Relaxed structures: I4/mmm In(110) on P4/mbm Nb3Si2(110)

9 cells of In(110) on 3 of Nb3Si2(110), with [1-1-1] along [1-11]; the film is strained by +1.8% and −1.4% in the plane and −0.1% along its normal. The learned potential PET-MAD placed the film on the substrate, for up to three pairs of terminations. DFT then relaxed up to 6 Å on each side of the interface, with the rest of the substrate held and the rest of the film rigid, and the same atoms of each slab alone.

The interface (In45Nb54Si36), relaxed in r2SCAN+rVV10:
135
Lattice="3.4974 9.5031 0 -10.4923 0 0 0 0 38.4" pbc="T T F"
Si -6.996 5.939 7.143
Si -3.499 5.939 7.143
Si -0.001 5.939 7.143
Si -6.994 8.319 7.143
Si -3.497 8.319 7.143
Si 0 8.319 7.143
Nb -8.743 0.672 7.537
Nb -5.246 0.672 7.537
Nb -1.748 0.672 7.537
Nb -8.745 4.081 7.536
Nb -5.247 4.081 7.536
Nb -1.75 4.081 7.536
Si -6.995 2.375 8.357
Si -3.498 2.375 8.357
Si 0 2.375 8.357
Nb -5.246 7.127 8.849
Nb -1.749 7.127 8.849
Nb 1.749 7.127 8.849
Nb -6.995 0.001 9.618
Nb -3.498 0.001 9.618
Nb 0 0.001 9.618
Nb -6.997 4.751 9.618
Nb -3.499 4.751 9.618
Nb -0.002 4.751 9.618
Nb -8.744 2.379 10.398
Nb -5.247 2.379 10.398
Nb -1.749 2.379 10.398
Si -6.996 7.128 10.783
Si -3.498 7.128 10.783
Si -0.001 7.128 10.783
Si -6.995 1.167 11.987
Si -3.497 1.167 11.987
Si 0 1.167 11.987
Si -6.995 3.585 11.987
Si -3.497 3.585 11.987
Si 0 3.585 11.987
Nb -5.246 5.495 11.987
Nb -1.749 5.495 11.987
Nb 1.749 5.495 11.987
Nb -5.246 8.759 11.987
Nb -1.749 8.759 11.987
Nb 1.749 8.759 11.987
Si -6.995 7.127 13.196
Si -3.497 7.127 13.196
Si 0 7.127 13.196
Nb -8.744 2.376 13.619
Nb -5.246 2.376 13.619
Nb -1.749 2.376 13.619
Nb -6.995 0 14.363
Nb -3.497 0 14.363
Nb 0 0 14.363
Nb -6.995 4.752 14.363
Nb -3.497 4.752 14.363
Nb 0 4.752 14.363
Nb -5.247 7.124 15.108
Nb -1.749 7.121 15.107
Nb 1.749 7.12 15.109
Si -6.995 2.376 15.53
Si -3.497 2.376 15.53
Si -0.001 2.377 15.531
Nb -8.741 0.736 16.715
Nb -5.242 0.735 16.715
Nb -1.744 0.736 16.712
Nb -8.748 4.011 16.722
Nb -5.25 4.01 16.718
Nb -1.751 4.012 16.72
Si -6.995 5.905 16.748
Si -3.497 5.907 16.746
Si -6.995 8.34 16.74
Si -3.495 8.341 16.742
Si -0.001 8.339 16.74
Si -0.002 5.906 16.754
Si -7.002 2.375 17.925
Si -3.492 2.374 17.926
Si -0.003 2.376 17.929
Nb -5.244 7.124 18.293
Nb -1.751 7.123 18.302
Nb 1.749 7.13 18.296
Nb -3.5 0.022 19.14
Nb 0.004 0.025 19.146
Nb -7.015 0.023 19.151
Nb -6.994 4.72 19.174
Nb -3.493 4.719 19.166
Nb 0.018 4.717 19.185
Nb -8.751 2.372 19.731
Nb -5.252 2.365 19.711
Nb -1.749 2.373 19.733
Si -6.988 7.136 20.259
Si -3.518 7.117 20.273
Si 0.014 7.121 20.268
In -1.751 5.17 21.548
In -1.751 9.011 21.454
In -5.269 9.124 21.547
In 1.753 9.118 21.496
In -5.268 5.134 21.553
In 1.796 5.198 21.593
In -6.972 2.36 22.098
In -3.534 2.356 22.086
In 0.056 2.559 22.145
In 2.106 7.355 23.849
In -2.137 7.227 23.851
In -5.299 7.261 23.918
In -3.697 4.518 24.111
In -5.173 0.772 24.216
In -1.603 1.155 24.188
In -0.025 4.936 24.26
In -8.657 0.997 24.385
In -7.13 4.297 24.375
In -3.321 0.988 26.607
In -6.429 2.043 26.607
In 0.954 3.099 26.607
In -2.155 4.155 26.607
In -5.264 5.211 26.607
In 2.12 6.267 26.607
In -0.989 7.323 26.607
In -4.098 8.379 26.607
In 3.286 9.435 26.607
In -8.566 0.982 28.939
In -1.182 2.038 28.939
In -4.291 3.094 28.939
In -7.4 4.15 28.939
In -0.016 5.206 28.939
In -3.125 6.262 28.939
In -6.234 7.318 28.939
In 1.149 8.373 28.939
In -1.959 9.429 28.939
In -3.319 0.986 31.272
In -6.428 2.042 31.272
In 0.955 3.098 31.272
In -2.154 4.154 31.272
In -5.262 5.21 31.272
In 2.121 6.266 31.272
In -0.988 7.322 31.272
In -4.097 8.377 31.272
In 3.287 9.433 31.272

The strained slab of I4/mmm In(110) alone (In45), relaxed in r2SCAN+rVV10:
45
Lattice="3.4974 9.5031 0 -10.4923 0 0 0 0 22.4" pbc="T T F"
In -3.323 0.949 6.489
In -6.429 2.016 6.483
In 0.957 3.055 6.498
In -2.152 4.122 6.493
In -5.268 5.18 6.493
In 2.113 6.234 6.491
In -0.997 7.282 6.493
In -4.1 8.344 6.492
In 3.281 9.396 6.49
In -8.559 0.958 8.875
In -1.177 2.019 8.876
In -4.286 3.075 8.871
In -7.395 4.131 8.876
In -0.013 5.188 8.875
In -3.129 6.244 8.879
In -6.239 7.299 8.874
In 1.146 8.357 8.875
In -1.958 9.417 8.871
In -3.311 0.982 11.204
In -6.42 2.038 11.204
In 0.964 3.094 11.204
In -2.145 4.15 11.204
In -5.254 5.206 11.204
In 2.13 6.262 11.204
In -0.979 7.318 11.204
In -4.088 8.373 11.204
In 3.295 9.429 11.204
In -8.556 0.977 13.536
In -1.173 2.033 13.536
In -4.281 3.089 13.536
In -7.39 4.145 13.536
In -0.007 5.201 13.536
In -3.116 6.256 13.536
In -6.224 7.312 13.536
In 1.159 8.368 13.536
In -1.95 9.424 13.536
In -3.31 0.981 15.869
In -6.418 2.037 15.869
In 0.965 3.093 15.869
In -2.144 4.149 15.869
In -5.253 5.205 15.869
In 2.131 6.26 15.869
In -0.978 7.316 15.869
In -4.087 8.372 15.869
In 3.297 9.428 15.869

The interface (In45Nb54Si36), relaxed in r2SCAN+rVV10:
135
Lattice="3.4974 9.5031 0 -10.4923 0 0 0 0 38.4" pbc="T T F"
Si -6.995 6.14 6.607
Si -3.497 6.14 6.607
Si 0 6.14 6.607
Nb -8.743 4.236 6.821
Nb -5.245 4.236 6.821
Nb -1.748 4.236 6.821
Si -6.995 2.38 7.579
Si -3.497 2.38 7.579
Si 0 2.38 7.579
Nb -5.246 7.166 8.254
Nb -1.748 7.166 8.254
Nb 1.749 7.166 8.254
Nb -6.993 0.028 8.827
Nb -3.495 0.028 8.827
Nb 0.002 0.028 8.827
Nb -6.997 4.78 8.93
Nb -3.499 4.78 8.93
Nb -0.002 4.78 8.93
Nb -8.743 2.35 9.609
Nb -5.246 2.35 9.609
Nb -1.748 2.35 9.609
Si -6.996 7.174 10.074
Si -3.498 7.174 10.074
Si -0.001 7.174 10.074
Si -6.994 1.168 11.212
Si -3.496 1.168 11.212
Si 0.001 1.168 11.212
Si -6.994 3.56 11.242
Si -3.497 3.56 11.242
Si 0 3.56 11.242
Nb -5.245 5.499 11.285
Nb -1.748 5.499 11.285
Nb 1.75 5.499 11.285
Nb -5.245 8.775 11.283
Nb -1.747 8.775 11.283
Nb 1.75 8.775 11.283
Si -6.995 7.127 12.443
Si -3.497 7.127 12.443
Si 0 7.127 12.443
Nb -8.744 2.376 12.866
Nb -5.246 2.376 12.866
Nb -1.749 2.376 12.866
Nb -6.995 0 13.609
Nb -3.497 0 13.609
Nb 0 0 13.609
Nb -6.995 4.752 13.609
Nb -3.497 4.752 13.609
Nb 0 4.752 13.609
Nb -5.246 7.127 14.353
Nb -1.749 7.127 14.353
Nb 1.749 7.127 14.353
Si -6.995 2.376 14.776
Si -3.497 2.376 14.776
Si 0 2.376 14.776
Nb -8.745 0.737 15.942
Nb -5.244 0.739 15.948
Nb -1.749 0.735 15.945
Nb -8.749 3.997 15.974
Nb -5.249 3.998 15.976
Nb -1.754 3.999 15.979
Si -6.997 5.918 16.004
Si -3.497 5.918 16.003
Si 0 5.92 16.004
Si -6.996 8.327 15.98
Si -3.495 8.332 15.983
Si -0.002 8.326 15.982
Si -7.002 2.35 17.171
Si -3.489 2.347 17.197
Si -0.015 2.344 17.19
Nb -5.239 7.161 17.611
Nb -1.75 7.155 17.625
Nb 1.747 7.167 17.631
Nb -6.997 9.474 18.349
Nb -0.016 9.464 18.347
Nb -6.997 4.729 18.37
Nb -3.513 4.716 18.379
Nb 0.01 4.71 18.362
Nb -3.504 9.466 18.363
Nb -8.737 2.311 19.003
Nb -5.276 2.328 19.002
Nb -1.752 2.284 19.065
Si -6.962 7.176 19.59
Si -3.49 7.157 19.625
Si -0.026 7.154 19.64
Nb -1.746 5.327 20.446
Nb -5.269 5.423 20.525
Nb 1.755 5.452 20.495
Si -7.017 3.398 20.699
Si -3.61 3.382 20.712
Si 0.126 3.405 20.699
In 1.677 9.226 20.761
In -5.255 9.298 20.796
In -1.721 9.383 20.773
In -1.684 2.467 22.395
In -7.282 7.267 22.415
In -3.308 6.777 22.456
In -0.189 6.03 22.754
In -4.846 4.016 23.154
In -8.013 4.256 23.157
In -1.543 8.998 23.638
In -4.887 8.863 23.839
In -0.621 0.42 24.424
In -6.866 1.885 24.459
In -3.59 1.882 24.78
In -0.041 3.748 24.861
In -2.853 5.306 25.049
In -6.283 6.218 25.041
In 0.885 7.541 24.998
In -6.457 1.033 27.193
In -9.566 2.089 27.193
In -2.183 3.145 27.193
In -5.291 4.201 27.193
In -8.4 5.257 27.193
In -1.017 6.313 27.193
In -4.126 7.369 27.193
In -7.234 8.424 27.193
In 0.149 9.48 27.193
In -1.21 1.028 29.525
In -4.319 2.084 29.525
In -7.428 3.14 29.525
In -0.044 4.196 29.525
In -3.153 5.251 29.525
In -6.262 6.307 29.525
In 1.122 7.363 29.525
In -1.987 8.419 29.525
In -5.096 9.475 29.525
In -6.456 1.032 31.858
In -9.565 2.088 31.858
In -2.181 3.144 31.858
In -5.29 4.199 31.858
In -8.399 5.255 31.858
In -1.016 6.311 31.858
In -4.124 7.367 31.858
In -7.233 8.423 31.858
In 0.15 9.479 31.858

The interface (In45Nb54Si36), relaxed in r2SCAN+rVV10:
135
Lattice="3.4974 9.5031 0 -10.4923 0 0 0 0 38.4" pbc="T T F"
Si -7.005 7.126 6.922
Si -3.507 7.126 6.922
Si -0.01 7.126 6.922
Nb -8.741 2.376 7.508
Nb -5.243 2.376 7.508
Nb -1.746 2.376 7.508
Nb -6.997 0.04 8.009
Nb -3.499 0.04 8.009
Nb -0.002 0.04 8.009
Nb -6.992 4.71 8.012
Nb -3.495 4.71 8.012
Nb 0.003 4.71 8.012
Nb -5.247 7.131 8.873
Nb -1.749 7.131 8.873
Nb 1.748 7.131 8.873
Si -6.993 2.374 9.262
Si -3.496 2.374 9.262
Si 0.002 2.374 9.262
Si -6.994 5.907 10.397
Si -3.497 5.907 10.397
Si 0.001 5.907 10.397
Si -6.995 8.349 10.398
Si -3.498 8.349 10.398
Si 0 8.349 10.398
Nb -8.743 0.753 10.456
Nb -5.246 0.753 10.456
Nb -1.748 0.753 10.456
Nb -8.741 4.001 10.456
Nb -5.244 4.001 10.456
Nb -1.746 4.001 10.456
Si -6.995 2.376 11.629
Si -3.497 2.376 11.629
Si 0 2.376 11.629
Nb -5.247 7.128 12.057
Nb -1.749 7.128 12.057
Nb 1.748 7.128 12.057
Nb -6.995 0 12.78
Nb -3.497 0 12.78
Nb 0 0 12.78
Nb -6.995 4.752 12.78
Nb -3.497 4.752 12.78
Nb 0 4.752 12.78
Nb -8.744 2.376 13.524
Nb -5.246 2.376 13.524
Nb -1.749 2.376 13.524
Si -6.995 7.127 13.946
Si -3.497 7.127 13.946
Si 0 7.127 13.946
Si -6.995 1.167 15.155
Si -3.497 1.167 15.155
Si 0 1.167 15.155
Si -6.995 3.585 15.155
Si -3.497 3.585 15.155
Si 0 3.585 15.155
Nb -5.246 5.495 15.155
Nb -1.749 5.495 15.155
Nb 1.749 5.495 15.155
Nb -5.246 8.759 15.155
Nb -1.749 8.759 15.155
Nb 1.749 8.759 15.155
Si -6.994 7.126 16.346
Si -3.497 7.128 16.346
Si 0 7.127 16.344
Nb -8.741 2.378 16.796
Nb -5.248 2.374 16.796
Nb -1.748 2.376 16.797
Nb -3.506 0 17.544
Nb 0.001 0.001 17.535
Nb -3.498 4.75 17.535
Nb 0.009 4.752 17.545
Nb -6.995 4.754 17.551
Nb -3.497 9.501 17.55
Nb -5.246 7.128 18.191
Nb -1.746 7.126 18.191
Nb 1.747 7.129 18.19
Si -6.995 2.376 18.777
Si -3.502 2.377 18.768
Si 0.005 2.375 18.768
Nb -8.734 0.678 19.726
Nb -5.239 0.675 19.743
Nb -1.741 0.695 19.721
Nb -8.749 4.077 19.744
Nb -5.254 4.074 19.726
Nb -1.755 4.057 19.722
Si -3.505 5.968 19.933
Si -0.028 5.975 19.947
Si -6.987 8.287 19.933
Si 0.03 8.28 19.947
Si -7.002 5.98 19.965
Si -3.489 8.276 19.964
In -3.55 2.342 21.625
In -6.993 2.374 21.638
In 0.054 2.411 21.624
In -1.945 5.265 22.349
In 1.61 5.731 22.283
In -1.6 8.541 22.287
In -5.378 5.42 22.371
In -5.108 8.833 22.369
In 1.953 9.005 22.352
In -1.747 2.4 24.241
In -6.395 0.788 24.316
In -7.612 3.954 24.305
In -3.531 6.869 24.44
In -6.958 7.385 24.436
In -9.5 1.307 24.506
In -4.505 3.441 24.511
In -0.239 5.48 24.685
In 0.248 8.797 24.689
In -0.777 0.272 26.811
In -3.886 1.328 26.811
In -6.995 2.384 26.811
In 0.389 3.44 26.811
In -2.72 4.496 26.811
In -5.829 5.552 26.811
In 1.555 6.608 26.811
In -1.554 7.663 26.811
In -4.663 8.719 26.811
In -6.022 0.267 29.143
In -9.131 1.323 29.143
In -1.747 2.378 29.143
In -4.856 3.434 29.143
In -7.965 4.49 29.143
In -0.582 5.546 29.143
In -3.69 6.602 29.143
In -6.799 7.658 29.143
In 0.584 8.714 29.143
In -0.776 0.271 31.476
In -3.884 1.327 31.476
In -6.993 2.382 31.476
In 0.39 3.438 31.476
In -2.719 4.494 31.476
In -5.827 5.55 31.476
In 1.556 6.606 31.476
In -1.553 7.662 31.476
In -4.662 8.718 31.476
